Relaxed structures from a DFT study of interstitial H in amorphous In-Ga oxide (In:Ga = 1:2)

They can include metastable forms and reference structures, such as a clean host or a free molecule. Learned potentials proposed many of the starting structures, and made any amorphous part.

A periodic cell (Ga48HIn24O108, charge -1), relaxed in HSE06:
181
Lattice="13.1812 0 0 0 13.1812 0 0 0 13.1812" pbc="T T T"
O 5.819 10.762 0.013
Ga 8.166 0.623 0.231
In 1.217 8.596 0.193
O 7.937 8.637 0.345
In 3.64 10.824 0.255
O 2.968 4.423 0.374
O 1.515 1.855 0.527
O 7.868 5.231 0.662
O 8.441 12.138 0.892
Ga 4.812 0.619 1.036
O 5.251 7.261 0.96
O 8.67 2.172 1.076
In 6.9 3.379 1.142
In 11.508 6.706 1.114
Ga 9.577 8.861 1.092
O 3.264 12.775 1.078
O 1.653 10.508 1.402
Ga 6.8 11.428 1.449
Ga 10.403 11.841 1.423
In 7.228 6.995 1.548
O 4.914 2.332 1.709
O 13.128 7.728 1.717
Ga 0.646 12.018 1.68
In 10.706 2.153 1.888
O 9.439 7.216 2.008
O 12.172 11.274 2.005
O 2.393 8.06 2.119
Ga 2.62 4.539 2.154
O 9.729 10.282 2.208
Ga 1.225 1.901 2.32
O 4.165 10.08 2.273
O 5.668 12.636 2.344
O 12.718 2.719 2.413
O 0.876 5.221 2.386
O 10.39 0.166 2.492
O 11.137 5.201 2.607
H 11.289 8.51 2.671
O 6.994 10.159 2.698
In 4.373 7.818 2.796
O 1.022 0.178 2.948
Ga 1.145 7.028 2.95
O 2.519 2.953 3.122
Ga 12.063 9.777 3.108
Ga 2.333 9.872 3.135
O 6.675 3.61 3.176
Ga 12.663 4.357 3.241
O 3.508 5.741 3.225
O 6.299 7.356 3.396
Ga 4.694 11.421 3.429
Ga 9.927 6.238 3.579
In 4.834 2.618 3.735
Ga 8.492 10.281 3.672
O 10.257 2.399 3.933
O 0.596 9.707 3.898
O 2.928 11.609 4.057
Ga 9.615 0.451 4.179
O 8.32 5.737 4.215
O 7.923 1.182 4.285
O 3.425 8.895 4.406
In 8.19 3.396 4.505
O 8.727 8.676 4.579
O 8.675 11.848 4.621
Ga 1.766 12.898 4.628
O 1.184 6.687 4.748
O 11.197 10.188 4.715
O 10.906 7.072 4.832
Ga 7.482 7.299 4.754
O 5.158 0.9 4.938
O 5.84 11.441 4.868
Ga 6.82 13.08 4.969
O 12.437 4.439 5.059
In 2.968 5.416 5.223
O 4.48 3.912 5.29
Ga 11.253 3.032 5.593
Ga 10.435 8.733 5.623
O 0.37 12.247 5.6
O 2.437 1.085 5.695
O 12.694 1.797 5.679
O 9.672 4.009 5.817
In 12.607 6.453 5.846
O 10.391 0.239 5.876
In 13.051 10.22 5.895
Ga 3.127 8.712 6.161
Ga 12.181 0.037 6.351
O 7.258 3.287 6.443
O 3.766 6.955 6.389
Ga 4.075 0.767 6.509
O 6.892 7.578 6.502
O 12.108 8.46 6.562
O 1.921 4.39 6.679
In 1.109 2.462 6.831
Ga 5.498 3.599 6.784
O 1.638 9.521 6.844
In 9.375 11.742 6.755
O 7.27 12.7 6.801
O 9.386 9.625 6.95
In 5.631 11.052 6.863
O 11.613 11.398 7.214
Ga 5.365 6.849 7.314
O 4.49 9.363 7.269
Ga 8.935 3.429 7.424
O 5.022 1.986 7.519
O 4.31 12.447 7.546
O 10.886 2.884 7.6
Ga 8.014 8.685 7.695
O 5.226 5.063 7.836
O 0.027 6.456 7.836
O 10.398 7.102 7.98
O 12.274 0.665 8.107
O 8.785 1.7 8.188
Ga 1.228 5.148 8.246
O 7.094 10.256 8.156
In 6.817 1.044 8.257
Ga 12.02 7.856 8.441
O 2.017 1.527 8.475
O 0.254 3.597 8.534
Ga 10.479 1.068 8.619
Ga 1.412 9.871 8.682
O 8.565 4.623 8.791
O 12.794 9.578 8.924
O 1.75 11.682 8.927
O 9.921 12.427 8.998
Ga 11.724 3.555 9.081
O 5.218 7.389 9.089
O 8.042 7.559 9.07
Ga 4.288 8.977 9.13
Ga 11.579 11.077 9.055
Ga 9.559 6.19 9.299
In 0.623 0.176 9.388
O 2.345 5.588 9.558
O 2.581 8.881 9.582
In 3.62 12.097 9.719
O 6.617 2.485 9.814
In 4.405 5.322 9.801
Ga 6.727 11.103 9.766
O 11.025 4.998 9.887
O 4.98 10.519 9.905
O 6.672 12.899 9.873
O 4.173 0.862 10
Ga 2.819 2.073 10.051
O 11.12 2.066 10.163
Ga 7.553 3.956 10.218
O 11.8 7.571 10.352
O 10.589 10.19 10.41
O 12.416 12.18 10.403
O 6.363 5.311 10.531
Ga 7 7.022 10.451
O 3.465 3.57 10.905
O 1.387 1.254 11.095
O 8.76 6.405 11.091
O 7.853 10.604 11.123
In 9.539 11.894 11.095
In 5.778 1.278 11.26
In 12.239 5.821 11.341
Ga 11.553 8.996 11.442
O 0.33 4.162 11.503
O 6.048 8.208 11.528
O 8.825 3.603 11.588
O 3.911 6.232 11.635
Ga 10.031 2.21 11.651
In 2.058 5.361 11.736
O 2.965 11.971 11.741
O 9.02 0.662 11.755
Ga 12.617 11.598 12.149
O 13.068 9.814 12.166
In 0.065 2.365 12.385
O 0.66 6.778 12.379
Ga 6.932 9.593 12.357
O 5.927 3.271 12.508
Ga 9.092 5.25 12.465
Ga 4.501 7.651 12.532
O 3.935 1.415 12.574
Ga 2.334 0.302 12.692
O 3.199 8.924 12.69
Ga 4.115 3.247 12.756
O 10.852 11.785 12.786
O 10.881 5.377 12.879
O 11.291 2.191 13.02
O 6.372 0.495 13.091
O 10.836 8.377 13.052
O 0.491 12.715 13.145

A periodic cell (Ga48HIn24O108, charge -1), relaxed in r2SCAN:
181
Lattice="13.1812 0 0 0 13.1812 0 0 0 13.1812" pbc="T T T"
O 5.797 10.763 0.023
Ga 8.182 0.639 0.234
O 7.948 8.53 0.221
In 1.126 8.643 0.335
In 3.63 10.807 0.254
O 1.541 1.901 0.479
O 2.878 4.508 0.503
O 7.817 5.231 0.743
Ga 9.615 8.779 0.892
O 8.497 12.133 0.869
Ga 4.785 0.576 1.034
O 5.169 7.165 1.015
O 8.633 2.206 1.078
In 11.659 6.599 1.067
O 3.22 12.749 1.077
In 6.824 3.384 1.172
O 1.647 10.531 1.418
Ga 6.839 11.441 1.423
Ga 10.44 11.841 1.389
In 7.229 7.042 1.631
Ga 0.718 12.106 1.645
O 4.757 2.299 1.696
In 10.687 2.236 1.864
O 9.546 7.238 1.937
O 12.239 11.351 1.946
O 12.607 8.152 2.109
O 10 10.114 2.1
O 2.122 8.011 2.199
Ga 1.226 1.99 2.274
O 12.719 2.806 2.325
Ga 2.454 4.746 2.294
O 4.137 10.018 2.324
O 5.664 12.593 2.334
O 10.414 0.199 2.432
O 0.71 5.49 2.43
O 7.201 10.088 2.51
O 11.049 5.153 2.573
O 1.074 0.257 2.909
In 4.275 7.734 2.861
Ga 12.116 9.806 2.953
O 2.416 3.081 3.151
O 6.54 3.543 3.203
Ga 12.609 4.404 3.242
Ga 2.319 9.891 3.163
Ga 0.805 7.306 3.313
O 3.422 5.801 3.442
O 6.288 7.609 3.357
Ga 4.685 11.407 3.444
Ga 9.84 6.261 3.539
Ga 8.618 10.164 3.602
In 4.712 2.533 3.737
O 10.234 2.442 3.915
O 0.589 9.767 3.909
O 8.172 5.718 4.021
Ga 9.614 0.479 4.109
O 2.923 11.598 4.075
O 7.903 1.17 4.229
O 3.257 8.768 4.44
In 8.15 3.441 4.466
O 8.677 8.562 4.513
O 11.154 10.034 4.502
O 8.734 11.812 4.483
Ga 1.752 12.915 4.601
O 10.848 6.975 4.845
O 5.917 11.33 4.806
O 5.128 0.747 4.863
Ga 7.203 7.144 4.864
Ga 6.84 13.016 4.881
O 12.482 4.479 5.055
O 4.388 3.599 5.436
In 3.509 5.485 5.529
Ga 10.352 8.651 5.51
O 0.268 12.318 5.461
Ga 11.242 3.134 5.58
O 5.366 6.485 5.64
In 12.836 6.631 5.587
O 2.465 1.052 5.692
O 12.698 1.883 5.651
O 10.366 0.297 5.82
O 9.636 4.093 5.791
In 12.927 10.299 5.852
Ga 3.031 8.908 6.206
Ga 12.163 0.151 6.292
O 7.27 3.283 6.435
Ga 4.114 0.652 6.477
O 12.049 8.493 6.509
O 1.957 4.509 6.631
In 1.185 2.558 6.73
O 7.426 7.434 6.714
In 9.378 11.756 6.653
O 7.325 12.649 6.736
O 2.729 7.137 6.767
O 9.486 9.691 6.848
O 1.604 9.886 6.772
In 5.806 10.95 6.84
Ga 5.524 3.467 6.869
O 11.588 11.475 7.146
O 4.57 9.303 7.151
Ga 8.916 3.449 7.408
Ga 5.852 6.663 7.396
O 5.101 1.812 7.519
O 4.386 12.323 7.51
O 10.841 2.919 7.562
O 13.031 6.429 7.692
H 2.626 7.136 7.736
O 5.155 4.926 7.915
Ga 8.429 8.583 7.857
O 12.251 0.701 8.078
O 8.782 1.705 8.205
Ga 1.131 5.206 8.176
O 10.165 7.459 8.211
O 7.266 10.183 8.181
In 6.862 0.937 8.294
O 2.024 1.611 8.433
Ga 11.998 7.903 8.356
O 0.223 3.623 8.477
Ga 10.475 1.077 8.622
Ga 1.4 9.985 8.635
O 8.47 4.654 8.782
O 12.782 9.651 8.852
Ga 11.695 3.608 9.022
O 5.143 7.282 9.005
Ga 4.317 8.916 9.003
Ga 11.549 11.129 9.004
O 1.809 11.745 8.991
O 9.929 12.436 9.017
In 0.637 0.23 9.331
O 7.897 7.547 9.258
O 2.558 8.781 9.286
Ga 9.422 6.217 9.366
O 2.2 5.654 9.553
Ga 6.757 11 9.747
In 3.743 12.121 9.68
O 6.623 2.447 9.825
O 10.954 5.077 9.781
In 4.286 5.356 9.826
O 4.991 10.419 9.854
O 6.562 12.805 9.889
O 4.143 0.932 9.99
Ga 2.784 2.142 10.042
O 11.112 2.125 10.141
Ga 7.488 3.959 10.236
O 12.069 7.582 10.278
O 10.603 10.166 10.366
O 12.428 12.206 10.361
O 6.272 5.286 10.614
Ga 6.97 6.97 10.676
O 3.34 3.62 11.007
O 1.369 1.275 11.068
In 9.532 11.869 11.098
O 8.736 6.356 11.212
O 7.853 10.564 11.157
In 5.73 1.317 11.296
In 12.119 5.825 11.323
Ga 11.641 8.991 11.352
O 0.246 4.199 11.494
Ga 9.998 2.213 11.618
O 8.765 3.586 11.603
O 3.737 6.304 11.633
O 5.925 8.195 11.583
O 8.988 0.66 11.728
O 3.045 11.968 11.713
In 1.944 5.363 11.84
Ga 12.641 11.62 12.102
O 13.109 9.834 12.158
In 0.028 2.353 12.361
Ga 6.88 9.572 12.367
Ga 2.339 0.295 12.628
O 3.916 1.4 12.575
O 5.809 3.296 12.561
Ga 9.056 5.184 12.576
Ga 4.413 7.629 12.617
O 10.881 11.783 12.748
O 0.379 6.729 12.792
O 3.105 8.9 12.76
Ga 3.994 3.232 12.923
O 10.861 5.249 12.891
O 10.905 8.253 12.9
O 11.254 2.157 12.988
O 6.374 0.496 13.121
O 0.523 12.747 13.088

A periodic cell (Ga48HIn24O108, charge -1), relaxed in HSE06:
181
Lattice="13.1812 0 0 0 13.1812 0 0 0 13.1812" pbc="T T T"
O 5.792 10.755 0.017
Ga 8.168 0.635 0.23
O 7.937 8.548 0.223
In 1.137 8.65 0.334
In 3.629 10.818 0.256
O 1.506 1.885 0.493
O 2.881 4.507 0.495
O 7.806 5.244 0.728
Ga 9.601 8.787 0.897
O 8.48 12.136 0.87
Ga 4.785 0.587 1.038
O 5.154 7.189 1.005
O 8.633 2.198 1.07
In 11.648 6.631 1.054
O 3.229 12.755 1.07
In 6.84 3.387 1.172
O 1.647 10.535 1.426
Ga 6.827 11.437 1.418
Ga 10.432 11.835 1.391
In 7.208 7.054 1.599
O 4.796 2.29 1.726
Ga 0.71 12.102 1.656
In 10.69 2.213 1.858
O 9.52 7.245 1.93
O 12.231 11.347 1.952
O 12.607 8.156 2.113
O 9.973 10.123 2.096
O 2.117 8.019 2.197
Ga 1.211 1.986 2.288
O 12.705 2.807 2.337
Ga 2.461 4.731 2.292
O 4.133 10.024 2.323
O 5.657 12.587 2.325
O 10.405 0.194 2.425
O 0.725 5.482 2.432
O 7.173 10.095 2.518
O 11.069 5.208 2.562
O 1.071 0.25 2.924
In 4.27 7.737 2.856
Ga 12.141 9.807 2.964
O 2.415 3.073 3.135
O 6.586 3.535 3.197
Ga 12.602 4.418 3.229
Ga 2.321 9.896 3.163
Ga 0.809 7.286 3.296
O 6.282 7.561 3.339
O 3.412 5.807 3.438
Ga 4.69 11.406 3.444
Ga 9.838 6.287 3.531
Ga 8.599 10.159 3.591
In 4.781 2.523 3.748
O 10.238 2.444 3.899
O 0.597 9.797 3.92
O 8.199 5.707 4.049
Ga 9.619 0.488 4.103
O 2.93 11.606 4.075
O 7.914 1.164 4.253
O 3.263 8.775 4.43
In 8.172 3.445 4.475
O 8.676 8.559 4.493
O 11.164 10.029 4.499
O 8.731 11.804 4.474
Ga 1.754 12.909 4.618
Ga 7.202 7.123 4.85
O 5.911 11.338 4.816
O 5.154 0.75 4.876
O 10.837 6.984 4.852
Ga 6.859 13.005 4.9
O 12.471 4.489 5.039
O 4.411 3.594 5.427
In 3.516 5.469 5.512
Ga 10.344 8.659 5.501
O 0.274 12.32 5.492
Ga 11.259 3.136 5.585
O 5.364 6.459 5.642
In 12.818 6.647 5.576
O 2.475 1.034 5.722
O 12.713 1.892 5.686
O 10.387 0.274 5.793
O 9.65 4.061 5.803
In 12.916 10.303 5.859
Ga 3.015 8.906 6.192
Ga 12.168 0.159 6.306
O 7.279 3.305 6.428
Ga 4.138 0.648 6.48
O 12.035 8.501 6.509
O 1.979 4.496 6.638
In 9.396 11.741 6.606
O 2.73 7.131 6.735
O 7.41 7.44 6.69
O 7.349 12.622 6.744
In 1.203 2.558 6.751
O 9.454 9.685 6.83
O 1.589 9.878 6.769
In 5.803 10.943 6.839
Ga 5.536 3.466 6.869
O 4.544 9.323 7.138
O 11.562 11.467 7.155
Ga 8.919 3.424 7.41
Ga 5.857 6.649 7.392
O 5.136 1.805 7.516
O 4.413 12.329 7.52
O 10.841 2.899 7.572
O 13.041 6.449 7.673
H 2.637 7.123 7.7
Ga 8.411 8.57 7.847
O 5.171 4.917 7.925
O 12.249 0.675 8.098
O 8.785 1.676 8.18
Ga 1.129 5.216 8.162
O 10.158 7.477 8.241
O 7.235 10.152 8.185
In 6.875 0.915 8.305
Ga 11.997 7.909 8.356
O 2.001 1.625 8.464
O 0.208 3.646 8.462
Ga 10.476 1.069 8.645
Ga 1.395 9.992 8.63
O 8.487 4.622 8.795
O 12.777 9.659 8.847
Ga 11.687 3.608 9.02
O 5.116 7.282 8.978
Ga 4.305 8.922 8.981
Ga 11.544 11.138 9.02
O 1.823 11.749 8.99
O 9.947 12.442 9.069
O 7.862 7.488 9.212
In 0.644 0.221 9.343
O 2.552 8.794 9.277
Ga 9.416 6.202 9.358
O 2.196 5.644 9.548
Ga 6.747 10.993 9.739
In 3.745 12.119 9.69
O 10.967 5.089 9.774
In 4.274 5.375 9.813
O 4.981 10.417 9.846
O 6.658 2.413 9.853
O 6.546 12.793 9.881
O 4.131 0.929 10.005
Ga 2.775 2.139 10.065
O 11.096 2.138 10.146
Ga 7.483 3.949 10.242
O 12.082 7.586 10.284
O 10.615 10.172 10.389
O 12.458 12.19 10.368
O 6.26 5.276 10.598
Ga 6.964 6.955 10.662
O 3.343 3.628 11
O 1.355 1.281 11.081
O 7.847 10.569 11.149
In 9.532 11.863 11.114
O 8.724 6.36 11.198
In 5.714 1.315 11.299
In 12.123 5.832 11.319
Ga 11.647 8.988 11.36
O 0.251 4.219 11.516
Ga 9.994 2.215 11.63
O 8.771 3.597 11.607
O 3.728 6.314 11.626
O 5.934 8.185 11.577
O 9.003 0.655 11.745
O 3.055 11.983 11.72
In 1.943 5.379 11.841
Ga 12.64 11.615 12.112
O 13.103 9.829 12.179
In 0.033 2.376 12.368
Ga 6.874 9.574 12.354
Ga 2.335 0.299 12.642
O 3.903 1.425 12.589
O 5.815 3.296 12.577
Ga 9.053 5.198 12.567
Ga 4.406 7.642 12.603
O 0.384 6.746 12.788
O 3.105 8.915 12.761
O 10.88 11.788 12.754
Ga 4.001 3.258 12.891
O 10.855 5.292 12.878
O 10.892 8.268 12.907
O 11.263 2.182 12.989
O 6.363 0.498 13.108
O 0.531 12.725 13.098

A periodic cell (Ga48In24O108), relaxed in r2SCAN:
180
Lattice="13.1812 0 0 0 13.1812 0 0 0 13.1812" pbc="T T T"
O 8.051 8.574 0.096
In 3.69 10.847 0.198
Ga 8.19 0.646 0.295
In 1.188 8.676 0.266
O 1.557 1.932 0.509
O 2.832 4.499 0.541
O 7.809 5.332 0.684
O 5.284 7.389 0.933
Ga 9.659 8.853 0.877
O 8.521 12.123 0.897
Ga 4.814 0.577 1.053
O 8.655 2.235 1.104
In 11.672 6.643 1.106
O 3.237 12.754 1.078
In 6.881 3.468 1.153
O 1.652 10.571 1.404
Ga 6.873 11.372 1.435
Ga 10.501 11.874 1.412
In 7.289 7.181 1.58
Ga 0.774 12.18 1.647
O 4.698 2.291 1.728
In 10.72 2.303 1.87
O 9.535 7.282 1.884
O 12.314 11.406 2.025
O 2.257 8.073 2.103
O 10.108 10.137 2.117
O 12.671 8.151 2.184
O 4.202 10.131 2.246
Ga 1.23 2.088 2.299
O 12.738 2.954 2.339
Ga 2.457 4.819 2.32
O 5.736 12.578 2.324
O 10.446 0.247 2.414
O 7.311 9.944 2.422
O 11.036 5.243 2.616
O 0.774 5.678 2.73
In 4.343 7.821 2.755
O 1.073 0.343 2.923
Ga 12.187 9.822 2.959
Ga 2.406 9.99 3.078
O 2.374 3.187 3.217
O 6.597 3.527 3.189
Ga 12.586 4.529 3.302
O 3.62 5.815 3.313
Ga 0.997 7.547 3.336
O 6.299 7.504 3.365
Ga 4.684 11.491 3.449
Ga 9.8 6.487 3.581
Ga 8.691 10.089 3.571
In 4.801 2.513 3.757
O 10.263 2.454 3.929
O 0.714 9.554 3.931
O 2.901 11.667 4.032
Ga 9.639 0.479 4.087
O 8.232 5.662 4.066
O 7.926 1.125 4.276
O 8.956 8.442 4.34
O 3.471 8.957 4.349
In 8.242 3.425 4.436
O 8.739 11.75 4.433
O 11.293 10.075 4.544
Ga 1.74 12.985 4.605
O 11.124 7.035 4.716
O 5.148 0.659 4.809
O 5.918 11.247 4.789
Ga 6.944 6.781 4.871
Ga 6.891 12.923 4.915
O 12.548 4.492 5.14
O 1.551 7.124 5.161
In 3.393 5.432 5.351
O 4.35 3.562 5.451
Ga 10.452 8.658 5.486
O 0.297 12.291 5.478
Ga 11.28 3.109 5.623
O 2.49 1.079 5.713
O 12.751 1.887 5.673
O 10.407 0.252 5.769
O 9.702 4.092 5.827
O 5.245 6.327 5.806
In 12.774 6.486 5.894
In 12.916 10.293 5.924
Ga 2.759 8.778 5.967
Ga 12.185 0.146 6.295
Ga 4.157 0.608 6.435
O 7.283 3.365 6.357
O 7.362 7.405 6.545
O 12.038 8.443 6.598
In 9.384 11.709 6.591
O 2.014 4.639 6.741
O 7.346 12.521 6.745
In 1.236 2.621 6.75
O 9.431 9.629 6.769
O 1.509 9.727 6.835
In 5.622 10.709 6.768
Ga 5.54 3.46 6.862
O 4.253 9.083 7.067
O 11.542 11.454 7.164
Ga 8.906 3.384 7.378
O 4.384 12.25 7.434
O 5.181 1.757 7.452
O 10.857 2.863 7.588
Ga 5.982 6.557 7.568
Ga 8.377 8.47 7.752
O 13.054 6.472 7.935
O 12.253 0.659 8.086
O 8.777 1.625 8.093
O 5.363 4.801 8.09
O 7.129 9.971 8.086
In 6.877 0.829 8.288
Ga 1.174 5.237 8.338
O 10.088 7.498 8.306
O 0.216 3.659 8.446
O 2.032 1.665 8.455
Ga 11.952 7.967 8.472
Ga 10.472 1.067 8.63
Ga 1.36 9.983 8.713
O 8.518 4.528 8.808
O 12.731 9.705 8.896
O 1.822 11.756 8.922
Ga 11.698 3.588 9.041
O 4.967 7.196 8.999
O 7.629 7.193 8.954
Ga 4.113 8.799 8.952
Ga 11.518 11.195 9.05
O 9.93 12.45 9.081
In 0.669 0.244 9.325
Ga 9.418 6.112 9.329
O 2.418 8.791 9.493
Ga 6.695 10.89 9.629
In 3.771 12.109 9.632
O 2.229 5.628 9.705
O 4.914 10.336 9.678
O 10.993 5.089 9.772
O 6.466 12.689 9.836
O 6.713 2.33 9.867
In 4.322 5.299 9.911
O 4.155 0.93 9.963
Ga 2.808 2.147 10.073
O 11.087 2.125 10.153
Ga 7.476 3.898 10.248
O 12.053 7.621 10.347
O 10.608 10.208 10.431
O 12.465 12.243 10.373
Ga 6.997 6.941 10.642
O 6.321 5.25 10.707
O 7.852 10.53 11.017
O 1.387 1.285 11.08
O 3.372 3.598 11.063
O 8.786 6.464 11.131
In 9.494 11.884 11.141
In 5.719 1.279 11.311
In 12.14 5.845 11.34
Ga 11.663 9.048 11.399
O 0.252 4.215 11.507
O 5.977 8.223 11.477
O 8.788 3.639 11.618
Ga 9.994 2.234 11.652
O 3.804 6.258 11.732
O 3.075 11.995 11.681
O 8.985 0.678 11.778
In 1.965 5.373 11.9
Ga 12.661 11.665 12.108
O 13.158 9.884 12.153
Ga 6.925 9.589 12.291
In 0.052 2.366 12.375
Ga 9.061 5.275 12.53
Ga 4.461 7.699 12.531
Ga 2.36 0.309 12.622
O 3.933 1.394 12.584
O 5.8 3.293 12.608
O 3.146 8.958 12.683
O 0.411 6.739 12.841
O 10.908 11.801 12.774
O 10.856 5.328 12.893
O 11.274 2.193 13.002
Ga 3.991 3.216 13.002
O 11.002 8.314 12.968
O 6.389 0.501 13.135
O 0.544 12.792 13.091
O 5.86 10.768 13.163
